Relaxed crystal structures

InVO3 (R3c), relaxed in r2SCAN+U:
{"group": "R3c", "cell": {"a": 5.298, "c": 13.996}, "sites": [["In", "6a", 0, 0, 0.288], ["V", "6a", 0, 0, 0.0022], ["O", "18b", 0.0518, 0.3515, 0.072]]}

VAsO4 (Cmmm), relaxed in r2SCAN+U:
{"group": "Cmmm", "cell": {"a": 6.417, "b": 6.245, "c": 2.907}, "sites": [["V", "2a", 0, 0, 0], ["As", "2c", 0.5, 0, 0.5], ["O", "4g", 0.3118, 0, 0], ["O", "4j", 0, 0.2144, 0.5]]}

VSbO4 (P-421m), relaxed in r2SCAN+U:
{"group": "P-42_1m", "cell": {"a": 4.615, "c": 6.215}, "sites": [["V", "2c", 0, 0.5, 0.1218], ["Sb", "2c", 0, 0.5, 0.6315], ["O", "4e", 0.3035, 0.8035, 0.1286], ["O", "4e", 0.306, 0.806, 0.6185]]}

GeVO3 (R-3), relaxed in r2SCAN+U:
{"group": "R-3", "cell": {"a": 4.95, "c": 14.323}, "sites": [["V", "6c", 0, 0, 0.3494], ["Ge", "6c", 0, 0, 0.1536], ["O", "18f", 0.3166, 0.0247, 0.241]]}
